Relaxed crystal structures

Ca4MgO5 (R-3m), relaxed in r2SCAN:
{"group": "R-3m", "cell": {"a": 3.309, "c": 40.584}, "sites": [["Mg", "3a", 0, 0, 0], ["Ca", "6c", 0, 0, 0.2012], ["Ca", "6c", 0, 0, 0.3964], ["O", "6c", 0, 0, 0.0976], ["O", "6c", 0, 0, 0.3047], ["O", "3b", 0, 0, 0.5]]}

Mg3Ga2Te4O18 (P321), relaxed in r2SCAN:
{"group": "P321", "cell": {"a": 8.63, "c": 4.557}, "sites": [["Mg", "3e", 0.3664, 0, 0], ["Ga", "2d", "1/3", "2/3", 0.5149], ["Te", "1a", 0, 0, 0], ["Te", "3f", 0.6762, 0, 0.5], ["O", "6g", 0.1091, 0.8965, 0.7629], ["O", "6g", 0.1133, 0.5834, 0.7403], ["O", "6g", 0.2167, 0.7812, 0.2869]]}

Mg3Ga2Te4O18 (P321), relaxed in r2SCANh:
{"group": "P321", "cell": {"a": 8.605, "c": 4.55}, "sites": [["Mg", "3e", 0.3673, 0, 0], ["Ga", "2d", "1/3", "2/3", 0.5136], ["Te", "1a", 0, 0, 0], ["Te", "3f", 0.6767, 0, 0.5], ["O", "6g", 0.1079, 0.8959, 0.7627], ["O", "6g", 0.1138, 0.5838, 0.7389], ["O", "6g", 0.2167, 0.7811, 0.2873]]}

MgTa2O6 (Pbcn), relaxed in r2SCAN:
{"group": "Pbcn", "cell": {"a": 4.602, "b": 18.125, "c": 4.973}, "sites": [["Mg", "4c", 0, 0.3865, 0.25], ["Ta", "4c", 0, 0.0467, 0.25], ["Ta", "4c", 0, 0.2141, 0.25], ["O", "8d", 0.2174, 0.1281, 0.4146], ["O", "8d", 0.2206, 0.2893, 0.4375], ["O", "8d", 0.2635, 0.466, 0.4243]]}

Mg3Ga2Te4O18 (P321), relaxed in r2SCAN:
{"group": "P321", "cell": {"a": 8.754, "c": 4.55}, "sites": [["Mg", "3e", 0.3433, 0, 0], ["Ga", "2d", "1/3", "2/3", 0.5023], ["Te", "1b", 0, 0, 0.5], ["Te", "3f", 0.6544, 0, 0.5], ["O", "6g", 0.0941, 0.8823, 0.7324], ["O", "6g", 0.1151, 0.5683, 0.7396], ["O", "6g", 0.2102, 0.7676, 0.2754]]}

Mg3Ga2W4O18 (P321), no spin, relaxed in r2SCAN:
{"group": "P321", "cell": {"a": 8.63, "c": 4.556}, "sites": [["Mg", "3e", 0.3586, 0, 0], ["Ga", "2d", "1/3", "2/3", 0.4962], ["W", "1a", 0, 0, 0], ["W", "3f", 0.6706, 0, 0.5], ["O", "6g", 0.0976, 0.8874, 0.7631], ["O", "6g", 0.1129, 0.5778, 0.7326], ["O", "6g", 0.2151, 0.7802, 0.2804]]}

Mg3Ga2Te4O18 (R32), relaxed in r2SCAN:
{"group": "R32", "cell": {"a": 8.753, "c": 13.603}, "sites": [["Mg", "9e", 0.3387, 0, 0.5], ["Ga", "6c", 0, 0, 0.3396], ["Te", "3a", 0, 0, 0], ["Te", "9d", 0.6523, 0, 0], ["O", "18f", 0.0929, 0.8814, 0.0777], ["O", "18f", 0.1114, 0.5639, 0.0816], ["O", "18f", 0.2111, 0.766, 0.9264]]}

MgPa2O6 (P-31m), relaxed in r2SCAN:
{"group": "P-31m", "cell": {"a": 5.852, "c": 4.315}, "sites": [["Mg", "1a", 0, 0, 0], ["Pa", "2d", "1/3", "2/3", 0.5], ["O", "6k", 0.3394, 0, 0.2633]]}

CdPa2O6 (P-31m), no spin, relaxed in r2SCAN:
{"group": "P-31m", "cell": {"a": 5.947, "c": 4.476}, "sites": [["Cd", "1a", 0, 0, 0], ["Pa", "2d", "1/3", "2/3", 0.5], ["O", "6k", 0.352, 0, 0.271]]}
